Relaxed structures from a DFT study of the asymmetric 61.9° grain boundary (1 -5 5)/(-7 -1 1) (Σ17) in L12 Ni3Si

They can include metastable forms and reference structures, such as a clean host or a free molecule. Learned potentials proposed many of the starting structures, and made any amorphous part.

A form of the boundary (186 Ni and 62 Si atoms), relaxed in r2SCAN:
248
Lattice="4.899 0 0.0004 2.4495 17.493 0.0089 2.4488 5.2569 30.4157" pbc="T T T"
Ni 3.675 10.458 0.156
Si 6.124 10.451 0.184
Ni 2.447 1.745 0.273
Ni 4.901 1.744 0.274
Si 6.124 13.875 0.649
Ni 3.674 13.873 0.677
Ni 2.453 5.125 0.803
Ni 4.896 5.126 0.802
Ni 2.448 8.623 1.23
Ni 4.9 8.622 1.231
Ni 3.675 17.323 1.179
Si 6.124 17.316 1.196
Ni 2.45 11.96 1.633
Ni 4.898 11.961 1.633
Ni 1.224 3.27 1.798
Si 3.674 3.27 1.778
Ni 1.225 6.69 2.188
Si 3.674 6.689 2.227
Ni 2.46 15.433 2.156
Ni 4.889 15.432 2.156
Si 3.674 10.188 2.63
Ni 2.458 1.352 2.673
Ni 4.892 1.351 2.674
Ni 6.123 10.149 2.714
Si 3.674 13.552 3.015
Ni 6.124 13.559 2.983
Ni 2.448 4.848 3.289
Ni 4.901 4.849 3.289
Ni 2.447 8.183 3.641
Ni 4.903 8.182 3.642
Si 3.674 16.881 3.566
Ni 6.123 16.87 3.62
Ni 2.447 11.879 4.134
Ni 4.902 11.88 4.134
Ni 3.675 2.948 4.194
Si 1.225 2.959 4.167
Si 1.225 6.364 4.682
Ni 2.444 14.803 4.668
Ni 4.905 14.802 4.668
Ni 3.674 6.374 4.791
Ni 3.675 9.842 4.868
Ni 2.465 0.967 5.019
Ni 4.884 0.966 5.019
Si 6.124 9.838 4.972
Ni 2.46 4.456 5.85
Ni 4.889 4.456 5.849
Ni 3.675 16.609 5.82
Si 3.674 13.155 5.916
Si 6.125 16.587 5.879
Ni 2.465 8.123 6.11
Ni 4.883 8.122 6.111
Ni 6.124 13.23 6.266
Ni 1.225 2.412 6.405
Ni 2.454 11.15 6.439
Ni 4.895 11.15 6.439
Si 3.675 2.369 6.459
Ni 6.124 6.276 6.982
Si 3.675 6.283 7.1
Ni 4.883 15.174 7.232
Ni 7.368 15.172 7.231
Ni 4.9 17.88 7.518
Ni 7.349 17.88 7.518
Si 3.675 9.431 7.658
Ni 6.124 9.395 7.699
Ni 2.456 2.774 8.337
Ni 4.894 2.773 8.338
Ni 3.674 11.799 8.344
Si 6.124 11.628 8.351
Ni 2.448 5.129 8.643
Ni 4.902 5.129 8.644
Ni 2.453 7.629 8.823
Ni 4.897 7.629 8.822
Ni 6.126 13.857 8.752
Si 3.676 14.01 8.887
Si 6.125 16.312 9.027
Ni 3.675 16.373 9.098
Ni 6.124 18.596 9.576
Si 3.675 18.698 9.584
Ni 2.464 10.026 9.663
Ni 4.885 10.026 9.662
Si 3.675 3.682 10.141
Ni 1.226 3.693 10.163
Ni 2.446 12.426 10.272
Ni 4.904 12.427 10.27
Ni 3.675 6.143 10.494
Si 6.125 6.097 10.452
Ni 4.914 14.85 10.657
Ni 7.338 14.849 10.658
Si 3.675 8.441 10.978
Ni 6.124 8.384 10.96
Ni 4.892 17.197 11.098
Ni 7.355 17.196 11.098
Ni 2.459 2.104 11.514
Ni 4.892 2.103 11.514
Ni 3.676 10.85 11.618
Si 6.124 10.856 11.62
Ni 2.459 4.54 12.025
Ni 4.891 4.54 12.025
Si 3.676 13.3 12.145
Ni 6.124 13.324 12.149
Ni 2.452 6.914 12.472
Ni 4.899 6.913 12.472
Ni 3.676 15.678 12.588
Si 6.125 15.699 12.608
Ni 2.443 9.295 12.973
Ni 4.907 9.295 12.974
Si 3.675 18.078 13.024
Ni 6.124 18.092 13.029
Ni 1.226 2.968 13.471
Si 3.675 2.984 13.482
Ni 2.448 11.729 13.542
Ni 4.903 11.729 13.543
Ni 3.675 5.375 13.967
Si 6.125 5.37 13.957
Ni 4.896 14.145 14.067
Ni 7.353 14.145 14.066
Ni 6.125 7.743 14.422
Si 3.675 7.753 14.421
Ni 4.899 16.549 14.51
Ni 7.351 16.549 14.51
Ni 3.674 10.16 14.924
Si 6.125 10.164 14.927
Ni 4.898 18.938 14.979
Ni 7.352 18.938 14.979
Ni 2.446 3.811 15.446
Ni 4.9 3.812 15.446
Si 3.672 12.586 15.498
Ni 6.123 12.59 15.501
Ni 2.446 6.201 15.915
Ni 4.899 6.201 15.915
Ni 3.672 15.007 16.003
Si 6.122 14.997 16.004
Ni 2.444 8.605 16.36
Ni 4.901 8.605 16.358
Si 3.673 17.38 16.468
Ni 6.122 17.375 16.458
Ni 4.895 11.021 16.882
Ni 7.349 11.021 16.883
Si 6.122 19.766 16.943
Ni 8.571 19.782 16.954
Ni 3.673 4.658 17.396
Si 6.122 4.672 17.401
Ni 4.89 13.455 17.451
Ni 7.354 13.455 17.452
Si 3.673 7.05 17.817
Ni 6.122 7.072 17.837
Ni 4.898 15.837 17.953
Ni 7.346 15.836 17.953
Ni 3.673 9.426 18.276
Si 6.122 9.45 18.28
Ni 4.907 18.21 18.4
Ni 7.338 18.21 18.401
Si 3.673 11.894 18.805
Ni 6.121 11.9 18.808
Ni 4.905 20.647 18.911
Ni 7.338 20.646 18.911
Ni 2.442 5.554 19.327
Ni 4.905 5.552 19.327
Si 6.122 14.309 19.447
Ni 3.673 14.366 19.466
Ni 2.46 7.901 19.768
Ni 4.884 7.9 19.768
Ni 6.122 16.607 19.931
Si 3.673 16.653 19.973
Ni 4.893 10.323 20.155
Ni 7.351 10.324 20.154
Si 6.122 19.068 20.284
Ni 8.572 19.057 20.263
Si 6.122 4.052 20.841
Ni 3.673 4.153 20.849
Ni 4.912 12.724 20.763
Ni 7.333 12.724 20.762
Ni 6.122 6.377 21.327
Si 3.672 6.438 21.398
Si 6.121 8.74 21.538
Ni 4.9 15.121 21.603
Ni 7.344 15.121 21.602
Ni 3.671 8.893 21.673
Ni 4.895 17.62 21.781
Ni 7.349 17.62 21.782
Ni 6.123 10.951 22.081
Si 3.673 11.122 22.075
Ni 4.903 19.976 22.087
Ni 7.341 19.976 22.088
Ni 3.673 13.354 22.726
Si 6.123 13.319 22.767
Ni 2.448 4.87 22.907
Ni 4.897 4.87 22.907
Ni 2.43 7.578 23.194
Ni 4.914 7.576 23.193
Si 6.122 16.467 23.326
Ni 3.673 16.474 23.443
Ni 4.902 11.6 23.986
Ni 7.343 11.6 23.986
Ni 8.572 20.338 24.02
Si 6.122 20.381 23.966
Ni 3.673 9.52 24.159
Ni 4.914 14.627 24.314
Ni 7.332 14.627 24.315
Si 3.672 6.163 24.547
Si 6.123 9.595 24.509
Ni 6.122 6.141 24.605
Ni 4.908 18.294 24.576
Ni 7.337 18.294 24.576
Ni 4.913 21.784 25.406
Ni 7.332 21.783 25.406
Si 3.673 12.912 25.453
Ni 6.122 12.908 25.557
Ni 6.123 16.376 25.634
Si 8.572 16.386 25.743
Ni 4.892 7.948 25.757
Ni 7.353 7.947 25.757
Ni 6.122 19.801 26.231
Ni 4.896 10.87 26.291
Ni 7.351 10.871 26.291
Si 8.572 19.791 26.258
Ni 3.674 5.88 26.805
Ni 4.894 14.568 26.783
Ni 7.35 14.567 26.784
Si 6.123 5.869 26.859
Ni 4.896 17.901 27.136
Ni 7.35 17.902 27.136
Ni 3.673 9.191 27.442
Si 6.123 9.198 27.41
Ni 3.674 12.601 27.711
Si 6.123 12.562 27.795
Ni 4.906 21.399 27.751
Ni 7.339 21.398 27.752
Si 6.123 16.061 28.198
Ni 8.572 16.06 28.237
Ni 4.908 7.318 28.269
Ni 7.338 7.317 28.269
Si 6.123 19.48 28.647
Ni 8.573 19.48 28.627
Ni 4.899 10.789 28.792
Ni 7.347 10.79 28.792
Si 3.673 5.434 29.229
Ni 6.122 5.427 29.246
Ni 4.898 14.128 29.194
Ni 7.349 14.127 29.195
Ni 4.902 17.624 29.623
Ni 7.344 17.625 29.622
Ni 6.124 8.877 29.748
Si 3.674 8.875 29.776
Si 3.673 12.299 30.241
Ni 4.896 21.006 30.151
Ni 7.35 21.005 30.152
Ni 6.122 12.292 30.269
